Relaxed structures from a DFT study of interstitial H in amorphous In-Ga-Zn oxide (In:Ga:Zn = 10:1:1)

They can include metastable forms and reference structures, such as a clean host or a free molecule. Learned potentials proposed many of the starting structures, and made any amorphous part.

A periodic cell (Ga6HIn60O105Zn6, charge +1), relaxed in r2SCAN:
178
Lattice="13.3636 0 0 0 13.3636 0 0 0 13.3636" pbc="T T T"
O 0.37 1.874 0.049
In 4.181 12.646 0.008
In 4.198 3.316 0.179
In 6.346 10.014 0.164
In 10.624 3.701 0.315
O 3.427 8.181 0.291
In 8.15 6.485 0.452
O 0.905 6.137 0.571
In 7.494 3.213 0.75
O 2.229 13.058 0.833
O 4.25 5.513 0.893
O 10.996 1.7 0.979
O 1.454 9.921 0.955
O 12.477 4.215 1.103
Zn 8.28 12.575 1.207
O 6.711 8.156 1.259
O 4.579 10.668 1.268
O 2.508 3.115 1.399
O 10.051 9.746 1.441
O 6.976 5.106 1.518
In 2.67 6.754 1.595
In 12.925 9.406 1.57
O 7.872 1.215 1.661
O 5.6 2.866 1.79
O 7.407 10.964 1.785
O 4.615 0.107 1.9
In 12.883 2.248 1.994
O 10.073 12.792 2.064
In 2.679 1.177 2.293
O 9.422 3.586 2.329
O 12.273 7.633 2.256
In 2.925 9.951 2.403
Zn 5.163 4.68 2.548
O 8.912 6.967 2.487
In 13.052 5.737 2.582
In 8.275 9.066 2.558
In 9.749 1.397 2.812
In 6.137 1.05 2.853
Zn 5.634 7.73 2.892
O 12.535 10.955 2.872
In 5.622 11.216 3.023
O 3.755 8.049 3.075
In 10.494 11.048 3.08
O 0.765 1.107 3.217
In 8.019 5.255 3.281
O 1.628 6.336 3.342
Zn 10.689 7.457 3.329
O 0.404 3.846 3.453
O 11.582 2.161 3.786
O 6.002 6.011 3.83
O 11.382 5.752 3.935
O 6.486 9.316 3.878
O 1.516 9.352 3.876
O 3.653 11.348 3.85
O 6.681 12.598 4.03
O 4.117 3.881 4.142
O 9.847 9.072 4.076
O 3.363 1.093 4.339
In 2.188 4.571 4.317
In 10.589 3.938 4.353
In 0.246 10.755 4.59
O 6.071 1.629 4.822
O 9.1 1.164 4.872
In 0.143 2.277 4.904
O 8.556 4.187 4.892
Ga 3.045 12.723 4.906
In 2.587 7.91 4.961
O 10.172 11.544 5.059
Ga 4.457 2.441 5.3
O 1.274 12.337 5.418
H 7.481 6.853 5.527
O 3.135 5.992 5.709
In 5.209 5.578 5.774
In 7.627 2.593 5.856
O 12.396 9.851 5.948
Ga 9.617 13.048 5.893
In 6.261 9.113 5.952
In 6.253 12.808 6.032
O 1.325 3.747 6.09
In 10.254 9.627 6.112
O 6.801 7.032 6.188
O 11.397 3.744 6.276
O 0.933 7.425 6.265
O 4.134 8.854 6.303
O 5.819 3.665 6.356
O 4.081 12.551 6.427
O 13.353 1.384 6.79
Ga 12.89 8.351 6.902
O 8.28 9.117 6.879
O 8.162 12.589 6.939
O 3.62 2.262 6.967
O 11.15 7.662 7.087
O 6.056 10.855 7.075
In 11.197 1.974 7.278
In 1.61 5.685 7.327
O 10.831 13.338 7.275
O 9.044 5.489 7.357
In 11.181 5.552 7.435
In 0.666 12.691 7.377
O 8.868 2.329 7.518
In 3.887 10.622 7.549
O 6.186 0.932 7.554
In 1.597 2.524 7.865
O 5.034 5.725 7.885
In 8.131 7.176 8.064
O 1.824 10.899 8.115
In 4.208 0.517 8.183
O 13.123 5.208 8.233
O 10.312 10.411 8.154
In 8.078 10.83 8.176
In 4.701 3.694 8.269
O 2.074 0.445 8.503
O 2.607 4.29 8.729
O 13.077 8.864 8.652
In 7.95 0.783 8.763
In 8.67 3.964 8.897
O 2.372 6.984 8.871
In 4.494 7.388 8.945
O 6.484 7.951 9.046
O 11.661 2.262 9.242
O 12.995 12.56 9.174
O 4.117 12.078 9.275
In 10.978 12.141 9.277
In 1.602 8.915 9.426
O 3.79 9.35 9.377
O 6.403 3.474 9.535
O 10.649 4.859 9.453
In 11.164 8.878 9.466
O 8.969 12.439 9.542
O 4.124 2.041 9.696
O 9.221 8.056 9.761
O 0.802 2.553 9.909
In 12.594 4.126 10.009
O 8.096 5.637 10.002
O 7.006 10.575 9.954
In 2.062 12.037 10.036
Zn 13.055 0.91 10.184
O 8.805 2.247 10.217
O 6.708 0.233 10.383
In 2.37 5.551 10.539
Ga 10.522 2.063 10.73
In 5.003 10.774 10.659
O 11.765 7.259 10.773
In 7.379 8.566 10.842
In 6.372 5.044 10.945
O 4.447 6.114 10.862
In 9.924 6.244 10.893
O 1.042 10.395 10.936
In 5.787 1.878 11.02
In 2.521 1.978 11.037
O 11.04 10.476 10.952
O 11.281 0.407 11.133
O 1.363 0.217 11.328
In 7.856 12.037 11.334
O 0.436 5.15 11.424
O 1.714 7.778 11.364
O 11.349 3.379 11.729
O 5.464 9.022 11.842
Zn 12.755 10.763 11.842
O 3.324 11.32 11.876
O 2.747 3.871 11.993
O 6.85 6.715 12.156
In 13.26 7.136 12.212
O 8.223 9.867 12.31
O 4.154 1.339 12.414
O 6.076 3.472 12.403
O 5.987 11.832 12.44
In 2.341 9.541 12.478
O 9.711 7.26 12.716
In 10.22 9.31 12.748
In 4.898 7.115 12.756
O 9.014 12.799 12.826
O 12.396 9.049 12.939
O 8.845 4.462 12.992
Ga 0.824 0.085 13.126
O 12.762 12.253 13.148
In 10.958 13.284 13.224
In 0.982 4.009 13.28

A periodic cell (Ga6HIn60O105Zn6, charge +1), relaxed in HSE06:
178
Lattice="13.3636 0 0 0 13.3636 0 0 0 13.3636" pbc="T T T"
O 0.36 1.883 0.045
In 4.2 3.299 0.172
In 6.357 10.015 0.168
In 10.634 3.682 0.319
O 3.418 8.165 0.278
In 8.146 6.471 0.46
O 0.909 6.124 0.551
In 7.485 3.208 0.773
O 2.233 13.072 0.802
O 4.244 5.51 0.893
O 11.001 1.69 0.975
O 1.467 9.907 0.976
O 12.484 4.203 1.101
Zn 8.3 12.572 1.212
O 6.73 8.169 1.275
O 4.592 10.663 1.277
O 2.513 3.088 1.366
O 6.988 5.098 1.544
O 10.033 9.75 1.45
In 2.669 6.744 1.584
In 12.943 9.39 1.578
O 7.862 1.218 1.674
O 5.595 2.869 1.785
O 7.405 10.965 1.794
O 4.608 0.142 1.863
In 12.885 2.246 1.991
O 10.072 12.795 2.091
In 2.681 1.169 2.279
O 12.296 7.626 2.261
O 9.443 3.563 2.357
In 2.939 9.943 2.412
O 8.909 6.962 2.489
Zn 5.157 4.675 2.553
In 13.056 5.724 2.574
In 8.28 9.063 2.56
In 9.752 1.397 2.813
In 6.121 1.048 2.851
Zn 5.634 7.727 2.898
O 12.533 10.915 2.889
In 5.633 11.193 3.028
O 3.749 8.043 3.069
In 10.501 11.048 3.083
O 0.774 1.113 3.199
In 8.022 5.265 3.294
O 1.627 6.323 3.317
Zn 10.696 7.452 3.317
O 0.419 3.841 3.453
O 11.598 2.164 3.787
O 6.004 6.006 3.846
O 3.659 11.358 3.825
O 11.389 5.734 3.904
O 6.492 9.317 3.888
O 1.538 9.365 3.896
O 6.61 12.611 4.049
O 4.091 3.884 4.149
O 9.847 9.073 4.078
O 3.372 1.075 4.328
In 10.596 3.934 4.341
In 2.177 4.588 4.332
In 0.246 10.738 4.6
O 6.082 1.674 4.798
O 9.098 1.166 4.86
In 0.163 2.266 4.883
O 8.571 4.209 4.893
Ga 3.051 12.71 4.902
In 2.593 7.924 4.969
O 10.17 11.542 5.059
Ga 4.455 2.441 5.29
O 1.281 12.31 5.427
H 7.437 6.868 5.54
O 3.127 6.008 5.702
In 7.631 2.618 5.832
In 5.194 5.579 5.779
In 6.248 9.125 5.949
Ga 9.602 13.051 5.88
O 12.398 9.849 5.957
O 1.324 3.746 6.087
In 10.256 9.628 6.108
In 6.244 12.788 6.053
O 6.768 7.054 6.203
O 11.348 3.758 6.285
O 0.954 7.446 6.289
O 4.124 8.898 6.27
O 5.816 3.677 6.358
O 4.072 12.531 6.432
O 13.361 1.385 6.765
Ga 12.89 8.35 6.912
O 8.276 9.123 6.887
O 8.155 12.57 6.924
O 3.628 2.257 6.961
O 11.16 7.65 7.054
O 6.051 10.842 7.086
O 10.791 0.013 7.269
In 11.211 1.986 7.268
In 1.614 5.699 7.337
O 9.034 5.521 7.393
In 11.174 5.559 7.436
In 0.69 12.691 7.379
O 8.823 2.35 7.511
O 6.172 0.888 7.567
In 3.881 10.614 7.561
In 1.605 2.524 7.846
O 4.981 5.729 7.875
In 8.133 7.21 8.063
O 1.833 10.906 8.145
In 4.197 0.506 8.178
O 13.123 5.216 8.217
O 10.309 10.406 8.155
In 8.074 10.836 8.175
In 4.702 3.693 8.259
O 2.075 0.446 8.495
O 2.608 4.284 8.713
O 13.075 8.849 8.666
In 7.95 0.799 8.76
In 8.678 3.981 8.893
O 2.368 6.974 8.907
In 4.495 7.364 8.988
O 6.491 7.893 9.103
O 12.959 12.578 9.126
O 11.672 2.29 9.223
In 10.96 12.15 9.237
O 4.125 12.07 9.288
O 10.668 4.88 9.446
In 1.596 8.912 9.449
O 3.796 9.331 9.37
In 11.169 8.897 9.49
O 8.961 12.444 9.528
O 6.371 3.493 9.55
O 4.118 2.03 9.68
O 9.23 8.053 9.756
O 0.811 2.556 9.884
In 12.607 4.139 9.991
O 7.015 10.569 9.957
In 2.087 12.03 10.048
O 8.12 5.598 10.064
Zn 13.055 0.913 10.155
O 8.827 2.268 10.182
O 6.75 0.275 10.41
In 2.38 5.507 10.524
Ga 10.535 2.097 10.709
In 5.011 10.752 10.662
O 11.763 7.281 10.803
O 4.44 6.096 10.875
In 9.938 6.26 10.881
In 7.392 8.561 10.861
O 1.046 10.417 10.942
In 5.768 1.887 11.009
In 2.522 1.974 11.015
In 6.385 5.033 10.973
O 11.036 10.47 10.961
O 11.276 0.441 11.119
O 1.37 0.22 11.308
In 7.853 12.047 11.328
O 0.454 5.154 11.404
O 1.7 7.821 11.378
O 11.342 3.409 11.721
O 5.481 9.016 11.851
Zn 12.749 10.764 11.851
O 3.34 11.3 11.881
O 2.741 3.85 11.984
O 6.83 6.698 12.186
In 13.275 7.136 12.206
O 8.227 9.853 12.314
O 4.152 1.337 12.388
O 6.076 3.457 12.41
O 5.989 11.82 12.43
In 2.334 9.552 12.495
In 4.884 7.111 12.748
O 9.68 7.257 12.706
In 10.217 9.298 12.768
O 9.034 12.757 12.823
O 12.391 9.051 12.961
Ga 0.824 0.102 13.108
O 8.845 4.43 13.051
O 12.754 12.284 13.129
In 10.957 13.305 13.19
In 0.988 4.001 13.274
In 4.185 12.647 13.361

A periodic cell (Ga6HIn60O105Zn6, charge +1), relaxed in r2SCAN:
178
Lattice="13.3636 0 0 0 13.3636 0 0 0 13.3636" pbc="T T T"
In 4.168 12.635 0.005
In 6.352 9.996 0.145
In 4.228 3.323 0.193
O 3.431 8.134 0.242
In 10.639 3.61 0.261
O 0.891 6.133 0.578
In 8.111 6.45 0.703
O 11.069 1.598 0.874
O 4.31 5.509 0.902
O 1.419 9.863 0.923
O 2.225 13.062 0.852
In 7.579 3.31 1.014
O 12.469 4.196 1.104
O 4.556 10.645 1.247
Zn 8.254 12.575 1.159
O 6.699 8.156 1.287
O 2.512 3.125 1.379
O 10.024 9.749 1.478
In 2.694 6.729 1.581
O 7.866 1.169 1.693
In 12.947 9.277 1.653
O 5.623 2.873 1.805
O 7.373 10.98 1.759
O 4.627 0.076 1.9
In 12.903 2.198 1.942
O 7.126 5.126 1.991
O 10.075 12.718 1.987
O 9.529 3.394 2.196
In 2.692 1.199 2.315
O 12.191 7.541 2.387
In 2.858 10.002 2.384
Zn 5.189 4.673 2.613
In 13.068 5.709 2.6
In 8.271 9.151 2.615
In 9.787 1.277 2.745
O 8.863 7.082 2.763
O 12.563 10.912 2.848
In 6.128 1.043 2.869
Zn 5.523 7.878 2.853
O 3.656 8.125 3.023
In 5.582 11.244 2.998
In 10.536 11.06 3.088
O 0.793 1.19 3.252
O 1.653 6.318 3.338
O 0.353 3.9 3.473
O 11.566 2.114 3.649
Zn 10.667 7.472 3.562
O 1.429 9.317 3.838
O 3.62 11.327 3.848
O 5.575 6.18 3.877
O 6.475 9.354 3.879
In 7.674 5.899 4.001
O 6.668 12.587 4.029
O 4.047 3.772 4.06
In 10.43 3.877 4.095
O 9.906 9.193 4.124
O 3.432 1.048 4.327
In 2.185 4.539 4.333
O 11.332 5.76 4.318
In 0.26 10.792 4.579
O 6.075 1.626 4.839
O 8.498 4.219 4.809
O 9.124 1.196 4.857
In 13.342 2.364 4.925
In 2.57 7.882 4.927
Ga 3.059 12.716 4.914
O 10.304 11.644 5.067
Ga 4.461 2.45 5.294
O 1.295 12.357 5.401
In 7.611 2.628 5.807
O 3.086 5.955 5.751
In 5.186 5.726 5.927
Ga 9.604 13.084 5.897
O 11.462 3.557 5.972
O 7.04 6.894 5.984
In 6.341 8.951 5.95
In 6.238 12.749 6.03
O 1.275 3.746 6.101
In 10.336 9.73 6.142
O 12.53 10.13 6.161
O 5.781 3.725 6.323
O 0.933 7.476 6.272
O 4.172 8.739 6.291
O 4.086 12.492 6.435
In 11.394 5.63 6.583
O 11.233 7.746 6.668
O 13.313 1.347 6.778
Ga 12.932 8.479 6.904
O 8.352 9.113 6.872
O 8.152 12.544 6.907
O 3.621 2.24 6.964
O 6.067 10.756 7.023
In 11.162 1.989 7.245
In 1.564 5.688 7.337
In 0.629 12.628 7.34
O 10.733 0.011 7.356
O 6.171 0.885 7.548
O 8.817 2.365 7.496
O 9.452 5.503 7.525
In 3.917 10.546 7.526
In 1.59 2.469 7.819
In 8.206 7.141 7.911
O 12.941 5.237 8.046
O 5.058 5.698 8
O 1.826 10.804 8.1
In 4.199 0.479 8.186
O 10.337 10.373 8.222
In 8.055 10.792 8.16
In 4.679 3.658 8.274
O 2.059 0.39 8.457
In 7.935 0.746 8.74
O 2.56 4.277 8.72
O 13.011 8.702 8.72
In 8.587 3.906 8.928
H 10.427 5.387 8.898
O 2.379 6.97 8.865
O 6.544 7.939 8.934
In 4.529 7.394 8.994
O 11.634 2.357 9.183
O 13.001 12.525 9.152
O 4.098 12.035 9.259
In 10.966 12.143 9.293
In 1.586 8.89 9.405
O 3.799 9.325 9.392
O 6.396 3.445 9.548
O 8.936 12.395 9.52
In 11.137 8.869 9.598
O 4.122 2.018 9.699
O 10.574 4.867 9.729
O 9.212 7.997 9.769
O 0.788 2.534 9.866
In 12.607 4.16 9.912
O 6.97 10.557 9.93
O 8.053 5.615 9.967
In 2.04 12.004 10.004
Zn 13.082 0.89 10.135
O 8.818 2.196 10.195
O 6.692 0.228 10.378
In 2.392 5.56 10.546
Ga 10.545 2.047 10.685
In 4.982 10.762 10.665
In 7.37 8.557 10.78
O 4.472 6.123 10.88
O 11.628 7.244 10.925
O 1.028 10.358 10.921
O 11.29 0.37 11.024
In 2.515 1.991 11.034
In 6.371 5.016 10.994
O 11.036 10.471 11.043
In 5.792 1.869 11.063
In 9.743 6.271 11.118
O 1.386 0.207 11.297
O 1.681 7.744 11.349
In 7.831 12.015 11.311
O 0.422 5.143 11.369
O 11.384 3.322 11.703
O 5.489 8.982 11.815
Zn 12.781 10.695 11.913
O 3.301 11.296 11.879
O 2.753 3.887 11.984
O 6.915 6.652 12.24
In 13.236 7.108 12.216
O 8.213 9.858 12.275
O 4.142 1.339 12.423
O 6.101 3.47 12.449
O 5.967 11.812 12.424
In 2.342 9.498 12.457
In 4.957 7.095 12.783
In 10.194 9.3 12.815
O 9.002 12.8 12.779
O 9.643 7.271 12.932
O 12.383 9.001 13.019
Ga 0.852 0.084 13.098
O 8.841 4.523 13.081
O 12.793 12.255 13.109
In 10.963 13.213 13.13
In 0.984 4.005 13.264
O 0.418 1.882 13.36

A periodic cell (Ga6HIn60O105Zn6, charge +1), relaxed in HSE06:
178
Lattice="13.3636 0 0 0 13.3636 0 0 0 13.3636" pbc="T T T"
O 0.399 1.886 -0.001
In 6.362 9.996 0.148
In 4.234 3.306 0.179
O 3.424 8.125 0.228
In 10.639 3.594 0.269
O 0.894 6.114 0.558
In 8.098 6.432 0.698
O 2.219 13.068 0.823
O 11.06 1.588 0.877
O 4.298 5.51 0.898
O 1.429 9.841 0.95
In 7.602 3.298 1.092
O 12.468 4.184 1.106
Zn 8.28 12.568 1.178
O 2.52 3.099 1.339
O 6.72 8.166 1.298
O 4.575 10.647 1.26
O 10.018 9.745 1.483
In 2.694 6.727 1.567
O 7.863 1.157 1.735
In 12.953 9.262 1.659
O 5.635 2.878 1.79
O 7.377 10.971 1.771
O 4.602 0.136 1.852
In 12.89 2.195 1.94
O 7.133 5.13 2.014
O 10.079 12.715 2.03
O 9.546 3.366 2.234
In 2.686 1.194 2.296
O 12.214 7.528 2.399
In 2.874 9.994 2.392
Zn 5.179 4.672 2.607
In 13.082 5.7 2.583
In 8.279 9.138 2.61
In 9.795 1.266 2.77
O 8.858 7.077 2.77
In 6.102 1.034 2.866
Zn 5.527 7.866 2.854
O 12.561 10.867 2.874
O 3.658 8.117 3.015
In 5.602 11.197 3.014
In 10.543 11.048 3.099
O 0.797 1.213 3.236
O 1.657 6.315 3.312
O 0.358 3.916 3.481
Zn 10.67 7.463 3.554
O 11.579 2.121 3.661
O 3.632 11.338 3.821
O 5.589 6.172 3.89
O 1.465 9.333 3.864
O 6.487 9.345 3.888
In 7.675 5.9 4.003
O 6.588 12.596 4.048
O 4.019 3.774 4.053
In 10.435 3.876 4.111
O 9.903 9.192 4.126
O 3.434 1.034 4.313
In 2.179 4.563 4.343
O 11.319 5.753 4.338
In 0.268 10.774 4.593
O 6.081 1.673 4.808
O 8.504 4.237 4.817
O 9.123 1.192 4.859
In 13.361 2.367 4.91
In 2.581 7.896 4.933
Ga 3.07 12.705 4.907
O 10.295 11.634 5.076
Ga 4.453 2.452 5.276
O 1.306 12.333 5.41
O 3.083 5.974 5.742
In 7.608 2.645 5.789
In 5.183 5.733 5.928
In 6.335 8.955 5.95
Ga 9.59 13.08 5.893
O 11.438 3.565 5.991
O 7.024 6.912 5.999
O 1.281 3.747 6.095
In 10.338 9.725 6.141
O 12.523 10.104 6.146
In 6.229 12.717 6.052
O 5.771 3.739 6.318
O 0.954 7.494 6.291
O 4.167 8.778 6.261
O 4.078 12.472 6.441
In 11.38 5.633 6.588
O 11.235 7.742 6.677
O 13.326 1.353 6.757
Ga 12.932 8.47 6.915
O 8.35 9.121 6.885
O 8.145 12.522 6.897
O 3.628 2.235 6.954
O 6.063 10.74 7.036
In 11.184 1.993 7.241
In 1.572 5.706 7.34
In 0.666 12.637 7.344
O 10.695 0.047 7.355
O 8.771 2.384 7.49
In 3.914 10.538 7.537
O 6.162 0.841 7.554
O 9.444 5.528 7.556
In 1.602 2.477 7.8
In 8.206 7.166 7.907
O 12.949 5.25 8.026
O 5.006 5.709 7.983
O 1.839 10.817 8.13
In 4.194 0.473 8.179
O 10.338 10.382 8.222
In 8.056 10.798 8.164
In 4.681 3.663 8.255
O 2.067 0.398 8.456
In 7.933 0.76 8.736
O 2.562 4.279 8.699
O 13.013 8.715 8.726
In 8.573 3.916 8.925
H 10.419 5.384 8.89
O 2.369 6.967 8.896
In 4.529 7.378 9.03
O 6.551 7.886 8.985
O 12.969 12.549 9.104
O 11.646 2.385 9.169
O 4.107 12.034 9.274
In 10.95 12.167 9.254
In 1.58 8.891 9.428
O 3.808 9.312 9.384
O 6.382 3.471 9.534
O 8.928 12.403 9.513
In 11.143 8.893 9.606
O 4.122 2.02 9.674
O 10.6 4.888 9.723
O 0.798 2.541 9.839
O 9.221 8.003 9.761
In 12.62 4.176 9.887
O 6.98 10.557 9.935
O 8.079 5.583 10.027
In 2.068 11.999 10.02
Zn 13.086 0.895 10.109
O 8.836 2.211 10.161
O 6.728 0.267 10.397
In 2.395 5.523 10.527
Ga 10.555 2.078 10.665
In 4.988 10.744 10.668
In 7.382 8.564 10.79
O 4.46 6.109 10.882
O 11.638 7.279 10.939
O 1.031 10.381 10.929
O 11.281 0.395 11.003
In 5.772 1.879 11.043
In 2.519 1.987 11.005
In 6.376 5.009 11.01
In 9.772 6.3 11.085
O 11.026 10.452 11.062
O 1.387 0.213 11.278
O 0.431 5.151 11.344
In 7.827 12.031 11.309
O 1.669 7.783 11.361
O 11.369 3.339 11.707
O 5.506 8.978 11.821
Zn 12.769 10.695 11.92
O 3.316 11.277 11.885
O 2.736 3.868 11.968
In 13.249 7.109 12.207
O 6.884 6.63 12.269
O 8.217 9.839 12.282
O 4.132 1.328 12.386
O 6.058 3.465 12.415
O 5.968 11.8 12.416
In 2.328 9.508 12.476
In 4.937 7.09 12.766
In 10.192 9.279 12.828
O 9.019 12.754 12.787
O 9.621 7.249 12.915
O 12.383 8.994 13.04
Ga 0.847 0.098 13.081
O 12.78 12.282 13.088
In 10.961 13.238 13.094
O 8.823 4.47 13.155
In 0.989 3.992 13.258
In 4.167 12.639 13.359

A periodic cell (Ga6HIn60O105Zn6, charge -1), relaxed in r2SCAN:
178
Lattice="13.3636 0 0 0 13.3636 0 0 0 13.3636" pbc="T T T"
O 0.493 1.828 0.027
In 6.288 9.991 0.127
In 4.271 3.315 0.224
O 3.485 8.156 0.209
In 10.67 3.615 0.325
O 0.912 6.146 0.576
In 8.182 6.514 0.682
O 2.221 12.943 0.845
O 11.143 1.599 0.909
O 4.265 5.534 0.914
O 1.376 9.653 0.985
In 7.655 3.351 1.122
O 12.556 4.154 1.059
Zn 8.196 12.658 1.103
O 4.46 10.677 1.225
O 6.7 8.217 1.284
O 2.572 3.076 1.398
O 10.155 9.777 1.459
In 2.659 6.857 1.586
In 12.748 9.348 1.551
O 7.875 1.205 1.715
O 7.322 11.045 1.67
O 4.638 0.168 1.835
O 5.661 2.953 1.863
O 10.03 12.786 1.892
In 12.948 2.193 1.967
O 7.192 5.214 1.993
O 9.583 3.356 2.245
In 2.703 1.126 2.281
O 12.213 7.598 2.383
In 13.092 5.685 2.542
In 2.68 10.15 2.494
Zn 5.23 4.769 2.579
In 8.259 9.312 2.604
O 12.621 11.007 2.713
In 9.848 1.294 2.801
O 8.871 7.254 2.752
Zn 5.439 7.971 2.805
In 6.132 1.092 2.878
In 5.527 11.282 2.938
O 3.556 8.254 3.032
In 10.6 11.243 3.076
O 0.808 1.044 3.205
O 1.633 6.355 3.337
O 0.526 3.797 3.408
Zn 10.721 7.318 3.547
O 11.658 2.156 3.755
O 11.444 5.549 3.816
O 5.564 6.273 3.796
O 6.354 9.43 3.834
O 3.586 11.53 3.766
O 6.641 12.625 3.93
In 7.699 6.005 3.993
O 1.426 9.605 4.13
O 4.175 3.916 4.215
In 10.456 3.865 4.25
O 9.338 10.08 4.226
In 2.237 4.585 4.315
O 3.391 1.143 4.35
O 8.436 4.211 4.689
In 13.296 10.991 4.651
O 11.241 12.22 4.84
O 9.212 1.178 4.886
O 6.12 1.626 4.867
In 0.166 2.259 4.88
H 10.152 7.646 5.044
In 2.477 7.977 4.957
Ga 3.016 12.793 4.954
Ga 4.514 2.458 5.329
O 1.246 12.417 5.446
O 3.073 6.034 5.732
In 7.683 2.643 5.827
In 5.154 5.642 5.817
O 12.233 9.661 5.82
Ga 9.886 12.993 5.809
O 6.929 6.907 5.914
In 6.269 8.963 5.882
In 10.151 9.305 6.04
In 6.387 12.687 5.957
O 1.373 3.71 6.084
O 11.299 3.733 6.219
O 0.877 7.384 6.294
O 4.117 8.822 6.269
O 5.858 3.696 6.388
O 4.133 12.532 6.403
O 8.376 12.2 6.505
O 13.35 1.406 6.805
Ga 12.869 8.347 6.928
O 8.231 8.977 6.917
O 3.703 2.229 7.005
O 6.081 10.763 7.003
In 11.207 1.991 7.271
In 1.609 5.654 7.329
O 10.733 0.027 7.428
O 9.031 5.372 7.373
O 11.193 7.575 7.375
In 0.702 12.713 7.402
O 6.332 0.703 7.545
O 8.848 2.331 7.536
In 11.175 5.467 7.481
In 3.922 10.592 7.495
In 1.637 2.506 7.87
O 5.044 5.719 7.911
In 8.026 7.056 7.926
O 10.309 10.333 8.053
In 8.098 10.773 8.078
O 1.867 10.899 8.108
In 4.304 0.473 8.172
O 13.143 5.087 8.229
In 4.747 3.683 8.306
O 2.135 0.44 8.499
O 13.098 8.971 8.642
O 2.645 4.258 8.742
In 8.009 0.806 8.821
In 8.673 3.936 8.948
O 2.369 6.945 8.886
In 4.497 7.355 8.996
O 6.489 7.867 9.044
O 11.692 2.256 9.242
In 10.973 12.057 9.21
O 13.003 12.52 9.16
O 4.164 12.036 9.251
In 11.136 8.782 9.395
In 1.613 8.893 9.422
O 3.792 9.318 9.353
O 8.934 12.38 9.431
O 10.655 4.829 9.505
O 6.434 3.443 9.585
O 4.188 1.985 9.714
O 9.202 7.97 9.743
O 0.834 2.51 9.927
O 7.02 10.515 9.886
In 12.612 4.091 10.04
In 2.111 11.993 10.023
O 8.103 5.584 10.073
Zn 13.082 0.863 10.167
O 8.843 2.226 10.257
O 6.744 0.238 10.41
In 2.402 5.514 10.553
In 5.021 10.707 10.619
Ga 10.566 2.015 10.726
O 11.764 7.2 10.769
In 7.421 8.515 10.81
O 4.487 6.066 10.871
O 1.058 10.364 10.938
O 11.019 10.431 10.882
In 2.561 1.944 11.043
In 9.901 6.234 10.952
O 11.295 0.344 11.081
In 5.825 1.861 11.101
In 6.43 4.987 11.062
O 1.409 0.165 11.31
In 7.856 11.968 11.271
O 0.471 5.113 11.437
O 1.714 7.75 11.355
O 11.367 3.327 11.74
O 5.51 8.957 11.783
Zn 12.733 10.702 11.769
O 3.334 11.265 11.844
O 2.804 3.848 11.998
In 13.267 7.105 12.196
O 6.91 6.647 12.289
O 8.219 9.867 12.28
O 4.163 1.309 12.436
O 5.969 11.789 12.376
O 6.122 3.449 12.491
In 2.331 9.514 12.503
O 8.991 12.823 12.727
In 4.948 7.06 12.764
O 9.685 7.255 12.797
In 10.192 9.3 12.761
O 12.36 8.998 12.893
Ga 0.846 0.021 13.102
O 12.778 12.197 13.074
O 8.873 4.519 13.157
In 10.957 13.206 13.168
In 1.058 3.981 13.293
In 4.176 12.606 13.344
